Relaxed structures from a DFT study of Cr at the coincidence interface of Cu(111) with Al-terminated α-Al2O3(0001)

They can include metastable forms and reference structures, such as a clean host or a free molecule. Learned potentials proposed many of the starting structures, and made any amorphous part.

A slab (Al32CrCu95O48, net moment 4.7 μB), relaxed in r2SCAN with the first 29 atoms held:
176
Lattice="8.8491 2.1896 0 -6.3208 6.5688 0 0 0 36.88" pbc="T T F"
O 0.33 1.472 13.375
O -2.054 2.278 13.415
O 4.767 2.576 13.393
O 2.378 3.343 13.393
O -0.175 3.919 13.4
O -2.837 4.761 13.4
O 4.237 5.027 13.393
O -5.208 5.547 13.375
O 1.584 5.838 13.415
O -0.777 6.645 13.4
O -3.318 7.209 13.415
O 1.09 8.306 13.375
Al 1.89 1.812 13.943
Al 6.336 2.918 13.943
Al -1.263 5.108 13.944
Al 3.155 6.215 13.943
Cu -2.489 2.88 16.008
Cu 0.013 2.957 16.011
Cu -3.764 5.079 16.011
Cu 1.28 5.161 16.008
Cu -2.579 7.284 16.008
Cu -0.038 7.289 16.011
Cu 1.235 0.764 16.216
Cu 2.517 2.939 16.158
Cu 5.047 2.898 16.158
Cu 7.571 2.875 16.216
Cu 3.818 5.109 16.158
Cu 2.575 7.307 16.216
Cu -1.263 5.108 16.338
Al -3.159 3.284 6.501
Al 1.266 4.379 6.501
Al -6.319 6.568 6.501
Al -1.895 7.663 6.501
O -1.109 1.205 6.766
O 3.316 2.3 6.767
O 0.777 2.815 6.767
O -1.56 3.643 6.768
O 5.201 3.909 6.767
O -4.268 4.489 6.767
O 2.864 4.737 6.767
O 0.155 5.583 6.768
O -2.383 6.099 6.768
O -4.72 6.927 6.766
O 2.041 7.194 6.766
O -0.297 8.021 6.767
Al 1.898 1.824 7.718
Al 6.322 2.919 7.718
Al -1.263 5.108 7.72
Al 3.162 6.203 7.718
Al -0.631 2.554 7.955
Al 3.794 3.649 7.955
Al -3.791 5.838 7.955
Al 0.633 6.933 7.955
O 2.886 0.793 8.974
O 0.511 1.485 8.972
O 7.309 1.888 8.972
O 4.935 2.58 8.975
O 2.298 3.195 8.975
O -0.276 4.077 8.976
O 6.721 4.29 8.974
O -2.649 4.77 8.976
O 4.149 5.171 8.975
O 1.775 5.863 8.974
O -0.863 6.478 8.976
O 3.561 7.573 8.972
Al -3.159 3.284 9.879
Al 1.265 4.378 9.879
Al -6.319 6.568 9.873
Al -1.894 7.663 9.879
Al 1.899 1.825 10.303
Al 6.321 2.919 10.303
Al -1.263 5.108 10.306
Al 3.162 6.201 10.303
O -0.982 1.035 11.194
O 3.445 2.126 11.204
O 0.86 3.013 11.196
O -1.775 3.619 11.205
O 5.287 4.108 11.203
O -4.139 4.317 11.196
O 2.65 4.712 11.204
O 0.284 5.409 11.204
O -2.297 6.297 11.204
O -4.931 6.902 11.194
O 2.124 7.388 11.194
O -0.51 7.995 11.196
Al -0.633 2.554 12.204
Al 3.794 3.649 12.213
Al -3.79 5.84 12.204
Al 0.634 6.931 12.204
Al -6.319 6.568 12.437
Al 4.433 1.099 12.451
Al 1.266 4.37 12.451
Al 5.683 5.476 12.451
Cu -1.25 2.21 18.145
Cu -3.775 6.538 18.141
Cu 1.237 6.561 18.143
Cu 1.248 2.201 18.184
Cu 3.778 2.177 18.157
Cu 6.315 2.16 18.183
Cu -2.557 4.335 18.184
Cu 0.048 4.366 18.184
Cu 2.532 4.39 18.16
Cu 5.071 4.362 18.16
Cu -1.28 6.607 18.185
Cu 3.816 6.568 18.186
Cu 2.53 8.753 18.234
Cu 2.521 1.437 20.213
Cu -0.002 1.455 20.247
Cu 5.047 1.456 20.241
Cu -1.261 3.639 20.226
Cu 1.274 3.635 20.245
Cu 3.791 3.635 20.22
Cu 6.33 3.633 20.216
Cu -5.049 5.822 20.243
Cu -2.527 5.817 20.223
Cu -0.008 5.827 20.223
Cu 2.523 5.833 20.216
Cu 5.051 5.812 20.243
Cu 1.258 8.009 20.241
Cu 1.261 0.711 22.302
Cu -2.527 2.896 22.292
Cu -0.006 2.904 22.307
Cu 2.525 2.897 22.292
Cu 5.052 2.906 22.291
Cu 7.582 2.902 22.302
Cu -3.791 5.086 22.297
Cu -1.269 5.088 22.3
Cu 1.256 5.096 22.288
Cu 3.783 5.088 22.292
Cu -2.538 7.278 22.284
Cu -0.008 7.28 22.291
Cu 2.524 7.281 22.298
Cu 3.781 2.168 24.349
Cu 2.513 4.359 24.35
Cu -1.278 6.548 24.347
Cu -1.268 2.164 24.384
Cu 1.254 2.164 24.365
Cu 6.315 2.171 24.352
Cu -2.533 4.347 24.365
Cu -0.011 4.357 24.367
Cu 5.05 4.357 24.355
Cu -3.799 6.542 24.361
Cu 3.789 6.547 24.356
Cu 1.252 6.552 24.354
Cu 2.525 8.737 24.371
Cu 2.522 1.425 26.415
Cu 5.049 1.433 26.393
Cu 1.251 3.616 26.412
Cu 3.771 3.628 26.401
Cu 6.312 3.621 26.435
Cu -5.061 5.811 26.431
Cu -2.528 5.8 26.411
Cu -0.018 5.819 26.403
Cu 2.513 5.822 26.402
Cu 5.045 5.8 26.424
Cu 1.255 8.007 26.424
Cu 0.002 1.421 26.459
Cu -1.279 3.613 26.452
Cu 5.026 2.887 28.414
Cu 1.228 5.057 28.433
Cu -2.538 7.226 28.446
Cu 1.29 0.701 28.539
Cu -2.535 2.896 28.548
Cu -0.013 2.883 28.488
Cu 2.475 2.885 28.474
Cu 7.606 2.896 28.517
Cu -3.756 5.087 28.456
Cu -1.253 5.069 28.497
Cu 3.727 5.083 28.454
Cu -0.015 7.248 28.469
Cu 2.538 7.305 28.488
Cu 3.781 2.102 30.344
Cu 6.206 2.184 30.386
Cu 4.875 4.271 30.411
Cu 3.904 6.497 30.365
Cr 1.291 6.51 30.583

A slab (Al32Cu95O48), relaxed in r2SCAN with the first 29 atoms held:
175
Lattice="8.8491 2.1896 0 -6.3208 6.5688 0 0 0 36.88" pbc="T T F"
O 0.33 1.472 13.375
O -2.054 2.278 13.415
O 4.767 2.576 13.393
O 2.378 3.343 13.393
O -0.175 3.919 13.4
O -2.837 4.761 13.4
O 4.237 5.027 13.393
O -5.208 5.547 13.375
O 1.584 5.838 13.415
O -0.777 6.645 13.4
O -3.318 7.209 13.415
O 1.09 8.306 13.375
Al 1.89 1.812 13.943
Al 6.336 2.918 13.943
Al -1.263 5.108 13.944
Al 3.155 6.215 13.943
Cu -2.489 2.88 16.008
Cu 0.013 2.957 16.011
Cu -3.764 5.079 16.011
Cu 1.28 5.161 16.008
Cu -2.579 7.284 16.008
Cu -0.038 7.289 16.011
Cu 1.235 0.764 16.216
Cu 2.517 2.939 16.158
Cu 5.047 2.898 16.158
Cu 7.571 2.875 16.216
Cu 3.818 5.109 16.158
Cu 2.575 7.307 16.216
Cu -1.263 5.108 16.338
Al -3.159 3.283 6.5
Al 1.266 4.379 6.5
Al -6.319 6.568 6.5
Al -1.895 7.663 6.5
O -1.109 1.205 6.765
O 3.316 2.299 6.766
O 0.777 2.815 6.766
O -1.56 3.643 6.767
O 5.201 3.91 6.766
O -4.268 4.489 6.766
O 2.864 4.737 6.766
O 0.155 5.583 6.767
O -2.383 6.099 6.767
O -4.72 6.927 6.765
O 2.041 7.194 6.765
O -0.297 8.021 6.766
Al 1.898 1.824 7.717
Al 6.322 2.919 7.717
Al -1.263 5.108 7.719
Al 3.162 6.203 7.717
Al -0.631 2.554 7.954
Al 3.794 3.649 7.954
Al -3.791 5.838 7.954
Al 0.633 6.933 7.954
O 2.886 0.793 8.973
O 0.511 1.485 8.971
O 7.309 1.888 8.971
O 4.935 2.58 8.974
O 2.298 3.195 8.974
O -0.276 4.077 8.975
O 6.721 4.29 8.973
O -2.649 4.77 8.975
O 4.149 5.171 8.974
O 1.775 5.863 8.973
O -0.863 6.478 8.975
O 3.562 7.573 8.971
Al -3.159 3.284 9.878
Al 1.265 4.378 9.878
Al -6.319 6.568 9.872
Al -1.894 7.663 9.878
Al 1.899 1.825 10.303
Al 6.32 2.919 10.302
Al -1.263 5.108 10.305
Al 3.163 6.201 10.302
O -0.982 1.035 11.193
O 3.445 2.126 11.203
O 0.86 3.013 11.195
O -1.775 3.619 11.204
O 5.287 4.108 11.203
O -4.139 4.317 11.195
O 2.65 4.712 11.203
O 0.284 5.409 11.204
O -2.296 6.297 11.204
O -4.931 6.902 11.193
O 2.124 7.388 11.193
O -0.509 7.995 11.195
Al -0.633 2.554 12.204
Al 3.794 3.649 12.213
Al -3.79 5.84 12.204
Al 0.635 6.931 12.204
Al -6.319 6.568 12.437
Al 4.432 1.099 12.451
Al 1.267 4.37 12.451
Al 5.682 5.476 12.451
Cu -1.249 2.212 18.143
Cu -3.774 6.539 18.143
Cu 1.238 6.562 18.143
Cu 1.249 2.203 18.185
Cu 3.779 2.178 18.157
Cu 6.316 2.161 18.183
Cu -2.557 4.337 18.184
Cu 0.049 4.368 18.184
Cu 2.533 4.392 18.16
Cu 5.072 4.363 18.159
Cu -1.279 6.607 18.186
Cu 3.817 6.57 18.186
Cu 2.53 8.754 18.235
Cu 2.524 1.44 20.214
Cu 0 1.459 20.247
Cu 5.049 1.458 20.24
Cu -1.258 3.643 20.223
Cu 1.276 3.639 20.245
Cu 3.793 3.638 20.219
Cu 6.332 3.635 20.213
Cu -5.048 5.825 20.246
Cu -2.526 5.82 20.224
Cu -0.006 5.828 20.225
Cu 2.523 5.836 20.216
Cu 5.051 5.816 20.242
Cu 1.258 8.011 20.244
Cu 1.263 0.718 22.305
Cu -2.525 2.901 22.284
Cu -0.002 2.911 22.306
Cu 2.529 2.902 22.292
Cu 5.055 2.909 22.288
Cu 7.584 2.905 22.3
Cu -3.79 5.091 22.299
Cu -1.266 5.091 22.301
Cu 1.26 5.099 22.293
Cu 3.783 5.095 22.29
Cu -2.535 7.28 22.288
Cu -0.009 7.281 22.295
Cu 2.525 7.285 22.302
Cu 3.785 2.171 24.35
Cu 6.316 2.173 24.348
Cu 5.051 4.364 24.341
Cu -1.265 2.171 24.369
Cu 1.262 2.178 24.368
Cu -2.531 4.351 24.359
Cu -0.003 4.365 24.374
Cu 2.519 4.366 24.357
Cu -3.799 6.548 24.365
Cu -1.276 6.545 24.359
Cu 1.252 6.557 24.361
Cu 3.789 6.554 24.36
Cu 2.527 8.742 24.372
Cu 0.014 1.436 26.435
Cu 2.524 1.432 26.422
Cu 5.051 1.429 26.391
Cu -1.271 3.615 26.436
Cu 1.266 3.635 26.435
Cu 3.783 3.629 26.4
Cu 6.314 3.629 26.406
Cu -5.066 5.813 26.446
Cu -2.541 5.796 26.416
Cu -0.009 5.824 26.43
Cu 2.512 5.832 26.411
Cu 5.05 5.806 26.413
Cu 1.252 8.011 26.426
Cu 5.053 2.884 28.399
Cu 3.737 5.09 28.426
Cu -2.538 7.22 28.442
Cu 1.285 0.699 28.538
Cu -2.515 2.9 28.515
Cu 0.008 2.901 28.477
Cu 2.499 2.886 28.49
Cu 7.63 2.918 28.458
Cu -3.779 5.081 28.484
Cu -1.258 5.071 28.466
Cu 1.248 5.091 28.483
Cu -0.008 7.257 28.501
Cu 2.486 7.307 28.52
Cu 3.878 2.096 30.335
Cu 6.311 2.296 30.347
Cu 3.83 6.472 30.343
Cu 4.905 4.3 30.376

A slab (Al32CrCu94O48, net moment 4.8 μB), relaxed in r2SCAN with the first 29 atoms held:
175
Lattice="8.8491 2.1896 0 -6.3208 6.5688 0 0 0 36.88" pbc="T T F"
O 0.33 1.472 13.375
O -2.054 2.278 13.415
O 4.767 2.576 13.393
O 2.378 3.343 13.393
O -0.175 3.919 13.4
O -2.837 4.761 13.4
O 4.237 5.027 13.393
O -5.208 5.547 13.375
O 1.584 5.838 13.415
O -0.777 6.645 13.4
O -3.318 7.209 13.415
O 1.09 8.306 13.375
Al 1.89 1.812 13.943
Al 6.336 2.918 13.943
Al -1.263 5.108 13.944
Al 3.155 6.215 13.943
Cu -2.489 2.88 16.008
Cu 0.013 2.957 16.011
Cu -3.764 5.079 16.011
Cu 1.28 5.161 16.008
Cu -2.579 7.284 16.008
Cu -0.038 7.289 16.011
Cu 1.235 0.764 16.216
Cu 2.517 2.939 16.158
Cu 5.047 2.898 16.158
Cu 7.571 2.875 16.216
Cu 3.818 5.109 16.158
Cu 2.575 7.307 16.216
Cu -1.263 5.108 16.338
Al -3.159 3.283 6.5
Al 1.266 4.379 6.5
Al -6.319 6.568 6.5
Al -1.895 7.663 6.5
O -1.109 1.205 6.765
O 3.316 2.3 6.766
O 0.777 2.815 6.766
O -1.56 3.643 6.767
O 5.201 3.909 6.766
O -4.268 4.489 6.766
O 2.864 4.737 6.766
O 0.155 5.583 6.767
O -2.383 6.099 6.767
O -4.72 6.927 6.765
O 2.041 7.194 6.765
O -0.297 8.021 6.766
Al 1.898 1.824 7.717
Al 6.322 2.919 7.717
Al -1.263 5.108 7.719
Al 3.162 6.203 7.717
Al -0.631 2.554 7.953
Al 3.794 3.649 7.954
Al -3.791 5.838 7.954
Al 0.633 6.933 7.954
O 2.886 0.793 8.973
O 0.511 1.485 8.971
O 7.309 1.888 8.971
O 4.935 2.58 8.974
O 2.298 3.195 8.974
O -0.276 4.077 8.975
O 6.721 4.29 8.973
O -2.649 4.77 8.975
O 4.149 5.171 8.974
O 1.775 5.863 8.973
O -0.863 6.478 8.975
O 3.561 7.573 8.971
Al -3.159 3.284 9.878
Al 1.265 4.378 9.878
Al -6.319 6.568 9.872
Al -1.894 7.663 9.878
Al 1.899 1.825 10.303
Al 6.321 2.919 10.303
Al -1.263 5.108 10.305
Al 3.162 6.201 10.303
O -0.982 1.035 11.193
O 3.445 2.126 11.203
O 0.86 3.013 11.196
O -1.775 3.619 11.204
O 5.287 4.108 11.203
O -4.139 4.318 11.195
O 2.65 4.712 11.203
O 0.284 5.409 11.204
O -2.297 6.297 11.204
O -4.931 6.902 11.193
O 2.124 7.388 11.193
O -0.509 7.995 11.196
Al -0.633 2.554 12.204
Al 3.794 3.649 12.213
Al -3.79 5.84 12.204
Al 0.635 6.931 12.204
Al -6.319 6.568 12.437
Al 4.432 1.099 12.451
Al 1.267 4.37 12.451
Al 5.683 5.476 12.451
Cu -1.25 2.212 18.143
Cu -3.774 6.538 18.142
Cu 1.235 6.561 18.143
Cu 1.248 2.202 18.185
Cu 3.777 2.178 18.158
Cu 6.316 2.162 18.185
Cu -2.558 4.338 18.185
Cu 0.047 4.367 18.186
Cu 2.532 4.391 18.159
Cu 5.07 4.362 18.159
Cu -1.28 6.607 18.188
Cu 3.815 6.57 18.185
Cu 2.529 8.754 18.233
Cu 2.523 1.438 20.213
Cu -0.003 1.457 20.245
Cu 5.047 1.459 20.243
Cu -1.262 3.643 20.227
Cu 1.276 3.638 20.242
Cu 3.791 3.637 20.221
Cu 6.329 3.639 20.214
Cu -5.05 5.824 20.244
Cu -2.528 5.821 20.227
Cu -0.008 5.827 20.229
Cu 2.52 5.834 20.214
Cu 5.049 5.815 20.241
Cu 1.256 8.011 20.243
Cu 1.261 0.716 22.297
Cu -2.532 2.906 22.294
Cu -0.004 2.913 22.295
Cu 2.528 2.898 22.291
Cu 5.054 2.913 22.292
Cu 7.577 2.907 22.297
Cu -3.793 5.09 22.296
Cu -1.27 5.095 22.312
Cu 1.256 5.096 22.295
Cu 3.779 5.093 22.29
Cu -2.535 7.281 22.294
Cu -0.012 7.282 22.295
Cu 2.521 7.281 22.296
Cu -1.269 2.179 24.357
Cu 1.255 2.176 24.354
Cu 3.792 2.174 24.356
Cu 6.308 2.171 24.354
Cu -2.538 4.36 24.38
Cu -0.009 4.363 24.379
Cu 2.516 4.354 24.356
Cu 5.041 4.369 24.356
Cu -3.799 6.545 24.357
Cu 3.785 6.549 24.354
Cu -1.276 6.552 24.379
Cu 1.247 6.553 24.358
Cu 2.518 8.741 24.352
Cu -0.008 1.44 26.409
Cu 2.525 1.434 26.391
Cu 5.052 1.436 26.44
Cu -1.275 3.62 26.446
Cu 1.249 3.617 26.44
Cu 3.78 3.625 26.43
Cu 6.305 3.633 26.392
Cu -5.067 5.809 26.409
Cu -2.545 5.815 26.443
Cu -0.009 5.818 26.444
Cu 2.51 5.808 26.391
Cu 5.04 5.82 26.442
Cu 1.247 8.005 26.409
Cu 1.23 0.69 28.438
Cu 7.596 2.878 28.437
Cu 2.517 7.297 28.438
Cu -2.546 2.92 28.495
Cu -0.033 2.873 28.527
Cu 2.489 2.88 28.47
Cu 5.068 2.874 28.47
Cu -3.81 5.109 28.525
Cu -1.277 5.081 28.481
Cu 1.228 5.063 28.489
Cu 3.782 5.111 28.469
Cu -2.513 7.26 28.491
Cu 0.016 7.263 28.526
Cu 2.468 1.38 30.338
Cu 6.38 3.6 30.339
Cu 2.49 5.878 30.338
Cr 3.782 3.624 30.599

A slab (Al32CrCu94O48, net moment 4.4 μB), relaxed in r2SCAN with the first 29 atoms held:
175
Lattice="8.8491 2.1896 0 -6.3208 6.5688 0 0 0 36.88" pbc="T T F"
O 0.33 1.472 13.375
O -2.054 2.278 13.415
O 4.767 2.576 13.393
O 2.378 3.343 13.393
O -0.175 3.919 13.4
O -2.837 4.761 13.4
O 4.237 5.027 13.393
O -5.208 5.547 13.375
O 1.584 5.838 13.415
O -0.777 6.645 13.4
O -3.318 7.209 13.415
O 1.09 8.306 13.375
Al 1.89 1.812 13.943
Al 6.336 2.918 13.943
Al -1.263 5.108 13.944
Al 3.155 6.215 13.943
Cu -2.489 2.88 16.008
Cu 0.013 2.957 16.011
Cu -3.764 5.079 16.011
Cu 1.28 5.161 16.008
Cu -2.579 7.284 16.008
Cu -0.038 7.289 16.011
Cu 1.235 0.764 16.216
Cu 2.517 2.939 16.158
Cu 5.047 2.898 16.158
Cu 7.571 2.875 16.216
Cu 3.818 5.109 16.158
Cu 2.575 7.307 16.216
Cu -1.263 5.108 16.338
Al -3.159 3.283 6.501
Al 1.266 4.379 6.501
Al -6.319 6.568 6.501
Al -1.895 7.663 6.501
O -1.109 1.205 6.766
O 3.316 2.299 6.767
O 0.777 2.815 6.767
O -1.56 3.643 6.768
O 5.201 3.909 6.767
O -4.268 4.489 6.767
O 2.864 4.737 6.767
O 0.155 5.583 6.768
O -2.383 6.099 6.768
O -4.721 6.927 6.766
O 2.041 7.194 6.766
O -0.297 8.021 6.767
Al 1.898 1.824 7.718
Al 6.322 2.919 7.718
Al -1.263 5.108 7.72
Al 3.162 6.203 7.718
Al -0.631 2.554 7.955
Al 3.794 3.649 7.955
Al -3.791 5.838 7.955
Al 0.633 6.933 7.955
O 2.886 0.793 8.975
O 0.511 1.485 8.972
O 7.309 1.888 8.972
O 4.935 2.58 8.975
O 2.298 3.195 8.975
O -0.276 4.077 8.976
O 6.721 4.29 8.974
O -2.649 4.77 8.976
O 4.149 5.171 8.975
O 1.775 5.863 8.975
O -0.863 6.478 8.976
O 3.561 7.573 8.972
Al -3.159 3.284 9.879
Al 1.265 4.378 9.879
Al -6.319 6.568 9.873
Al -1.894 7.663 9.879
Al 1.899 1.825 10.303
Al 6.32 2.919 10.303
Al -1.263 5.108 10.306
Al 3.162 6.201 10.303
O -0.982 1.035 11.194
O 3.445 2.126 11.204
O 0.86 3.013 11.196
O -1.775 3.619 11.205
O 5.287 4.108 11.204
O -4.139 4.317 11.196
O 2.65 4.712 11.204
O 0.284 5.409 11.205
O -2.297 6.297 11.205
O -4.931 6.902 11.194
O 2.124 7.388 11.194
O -0.51 7.995 11.196
Al -0.633 2.554 12.204
Al 3.794 3.649 12.213
Al -3.79 5.84 12.204
Al 0.635 6.931 12.204
Al -6.319 6.568 12.437
Al 4.432 1.099 12.451
Al 1.267 4.37 12.451
Al 5.683 5.476 12.451
Cu -1.25 2.212 18.143
Cu -3.774 6.538 18.141
Cu 1.235 6.561 18.142
Cu 1.247 2.202 18.185
Cu 3.777 2.178 18.157
Cu 6.316 2.162 18.185
Cu -2.558 4.337 18.185
Cu 0.047 4.367 18.185
Cu 2.532 4.391 18.158
Cu 5.07 4.362 18.159
Cu -1.28 6.607 18.187
Cu 3.816 6.571 18.186
Cu 2.529 8.754 18.234
Cu 2.523 1.438 20.212
Cu -0.004 1.456 20.246
Cu 5.046 1.458 20.243
Cu -1.262 3.643 20.226
Cu 1.276 3.639 20.242
Cu 3.791 3.637 20.22
Cu 6.329 3.638 20.214
Cu -5.05 5.824 20.245
Cu -2.528 5.821 20.226
Cu -0.008 5.827 20.227
Cu 2.52 5.835 20.213
Cu 5.049 5.815 20.241
Cu 1.256 8.01 20.245
Cu 1.26 0.716 22.3
Cu -2.53 2.904 22.293
Cu -0.005 2.912 22.296
Cu 2.527 2.898 22.29
Cu 5.054 2.911 22.291
Cu 7.577 2.906 22.3
Cu -3.792 5.09 22.297
Cu -1.27 5.094 22.308
Cu 1.256 5.098 22.294
Cu 3.779 5.094 22.289
Cu -2.537 7.279 22.293
Cu -0.012 7.281 22.297
Cu 2.522 7.281 22.299
Cu 3.79 2.17 24.35
Cu -1.268 2.176 24.362
Cu 1.252 2.176 24.355
Cu 6.308 2.166 24.356
Cu -2.535 4.359 24.375
Cu -0.01 4.365 24.375
Cu 2.515 4.356 24.351
Cu 5.044 4.368 24.35
Cu -3.802 6.543 24.363
Cu -1.278 6.548 24.375
Cu 1.248 6.554 24.363
Cu 3.788 6.55 24.356
Cu 2.518 8.74 24.358
Cu -0.008 1.432 26.424
Cu 2.514 1.439 26.391
Cu 5.047 1.423 26.43
Cu 1.242 3.627 26.43
Cu 3.78 3.624 26.409
Cu 6.307 3.619 26.391
Cu -5.074 5.813 26.424
Cu 2.522 5.814 26.391
Cu 5.053 5.821 26.431
Cu 1.254 8.008 26.424
Cu -1.269 3.624 26.452
Cu -2.544 5.808 26.451
Cu -0.016 5.82 26.451
Cu 5.042 2.845 28.447
Cu 2.478 2.917 28.448
Cu 3.823 5.102 28.448
Cu 1.243 0.681 28.486
Cu 0.004 2.842 28.52
Cu -2.54 2.87 28.467
Cu 7.598 2.895 28.486
Cu -3.855 5.093 28.519
Cu 1.27 5.092 28.463
Cu -2.559 7.281 28.466
Cu 0.025 7.31 28.52
Cu 2.503 7.288 28.488
Cr -1.276 5.082 28.714
Cu 2.556 1.512 30.345
Cu 6.219 3.616 30.345
Cu 2.561 5.729 30.344
Cu 3.782 3.619 30.384

A slab (Al32CrCu95O48, net moment 5.1 μB), relaxed in r2SCAN with the first 29 atoms held:
176
Lattice="8.8491 2.1896 0 -6.3208 6.5688 0 0 0 36.88" pbc="T T F"
O 0.33 1.472 13.375
O -2.054 2.278 13.415
O 4.767 2.576 13.393
O 2.378 3.343 13.393
O -0.175 3.919 13.4
O -2.837 4.761 13.4
O 4.237 5.027 13.393
O -5.208 5.547 13.375
O 1.584 5.838 13.415
O -0.777 6.645 13.4
O -3.318 7.209 13.415
O 1.09 8.306 13.375
Al 1.89 1.812 13.943
Al 6.336 2.918 13.943
Al -1.263 5.108 13.944
Al 3.155 6.215 13.943
Cu -2.489 2.88 16.008
Cu 0.013 2.957 16.011
Cu -3.764 5.079 16.011
Cu 1.28 5.161 16.008
Cu -2.579 7.284 16.008
Cu -0.038 7.289 16.011
Cu 1.235 0.764 16.216
Cu 2.517 2.939 16.158
Cu 5.047 2.898 16.158
Cu 7.571 2.875 16.216
Cu 3.818 5.109 16.158
Cu 2.575 7.307 16.216
Cu -1.263 5.108 16.338
Cr -0.609 2.578 5.36
Al 1.293 4.431 6.239
Al 2.557 8.706 6.295
Al -1.91 7.657 6.453
O 3.286 2.289 6.713
O 0.744 2.861 6.734
O -4.751 6.954 6.748
O 2.014 7.197 6.726
O -0.306 8.005 6.732
O -1.063 1.183 6.755
O -1.585 3.591 6.818
O 5.229 3.936 6.801
O -4.272 4.486 6.791
O 2.839 4.726 6.762
O 0.175 5.557 6.769
O -2.38 6.096 6.755
Al 5.637 5.487 7.395
Al 1.901 1.818 7.724
Al 6.303 2.879 7.699
Al -1.24 5.129 7.706
Al 3.127 6.218 7.683
Al 3.779 3.614 7.901
Al -3.833 5.857 7.911
Al 0.635 6.926 7.953
Al -0.607 2.571 8.121
O 2.88 0.78 8.948
O 7.303 1.91 8.942
O 2.288 3.189 8.933
O 6.676 4.34 8.921
O -2.691 4.665 8.855
O 4.238 5.166 8.878
O 0.518 1.487 8.972
O 4.928 2.559 8.963
O -0.272 4.097 9.004
O 1.796 5.867 8.965
O -0.876 6.459 8.966
O 3.545 7.574 8.972
Al 1.299 4.384 9.896
Al -1.91 7.648 9.891
Al 2.522 8.756 9.893
Al 5.679 5.473 10.014
Al 1.903 1.822 10.336
Al 6.296 2.882 10.33
Al -1.218 5.115 10.349
Al 3.144 6.238 10.319
O -0.991 1.051 11.158
O 3.452 2.123 11.187
O 0.861 3.02 11.181
O -1.775 3.623 11.194
O 5.288 4.102 11.197
O -4.144 4.318 11.185
O 2.676 4.71 11.164
O 0.314 5.417 11.2
O -2.313 6.279 11.168
O -4.936 6.896 11.183
O 2.106 7.405 11.184
O -0.517 7.966 11.183
Al -0.63 2.553 12.244
Al -3.792 5.846 12.244
Al 3.792 3.645 12.252
Al 0.637 6.93 12.251
Al 0 0.001 12.463
Al 4.433 1.098 12.477
Al 1.269 4.371 12.477
Al 5.681 5.476 12.514
Cu -3.776 6.538 18.149
Cu 1.236 6.562 18.15
Cu -1.249 2.211 18.15
Cu 1.247 2.202 18.196
Cu 3.78 2.179 18.163
Cu 6.316 2.161 18.197
Cu -2.557 4.338 18.191
Cu 0.047 4.368 18.192
Cu 2.532 4.389 18.164
Cu 5.068 4.364 18.165
Cu -1.28 6.606 18.194
Cu 3.816 6.571 18.197
Cu 2.529 8.753 18.236
Cu 2.522 1.439 20.218
Cu -1.261 3.642 20.232
Cu 1.275 3.639 20.25
Cu 3.791 3.637 20.231
Cu 6.329 3.638 20.22
Cu -2.529 5.821 20.232
Cu -0.008 5.828 20.233
Cu 2.521 5.834 20.22
Cu 5.05 5.815 20.249
Cu -0.004 1.455 20.255
Cu 5.046 1.458 20.251
Cu -5.051 5.825 20.254
Cu 1.258 8.011 20.253
Cu 1.259 0.715 22.31
Cu -2.53 2.902 22.298
Cu -0.005 2.91 22.302
Cu 2.526 2.898 22.299
Cu 5.054 2.909 22.3
Cu 7.578 2.905 22.311
Cu -3.794 5.09 22.304
Cu -1.271 5.093 22.31
Cu 1.257 5.099 22.3
Cu 3.78 5.094 22.298
Cu -2.539 7.279 22.299
Cu -0.011 7.281 22.303
Cu 2.522 7.281 22.309
Cu -1.267 2.173 24.371
Cu 1.251 2.174 24.367
Cu 3.787 2.17 24.358
Cu 6.309 2.167 24.367
Cu -2.537 4.357 24.373
Cu -0.008 4.364 24.373
Cu 2.516 4.357 24.359
Cu 5.045 4.365 24.359
Cu -3.805 6.543 24.372
Cu -1.279 6.55 24.373
Cu 1.249 6.556 24.372
Cu 3.786 6.551 24.368
Cu 2.518 8.74 24.375
Cu -0.009 1.432 26.446
Cu 2.517 1.434 26.407
Cu 5.047 1.429 26.433
Cu -1.269 3.619 26.435
Cu 1.246 3.622 26.433
Cu 3.78 3.623 26.419
Cu 6.307 3.623 26.408
Cu -5.073 5.811 26.446
Cu -2.548 5.808 26.433
Cu -0.013 5.821 26.433
Cu 2.516 5.812 26.408
Cu 5.046 5.818 26.434
Cu 1.253 8.007 26.446
Cu 1.239 0.693 28.504
Cu 5.051 2.846 28.456
Cu -2.525 2.919 28.473
Cu -0.032 2.878 28.524
Cu 2.474 2.905 28.458
Cu 7.585 2.883 28.504
Cu -3.805 5.101 28.522
Cu -1.277 5.079 28.473
Cu 1.216 5.078 28.469
Cu 3.814 5.106 28.457
Cu -2.524 7.239 28.471
Cu 0.007 7.258 28.523
Cu 2.516 7.281 28.506
Cu 2.596 1.491 30.346
Cu 6.213 3.657 30.346
Cu 2.524 5.699 30.345
Cu 3.782 3.616 30.387
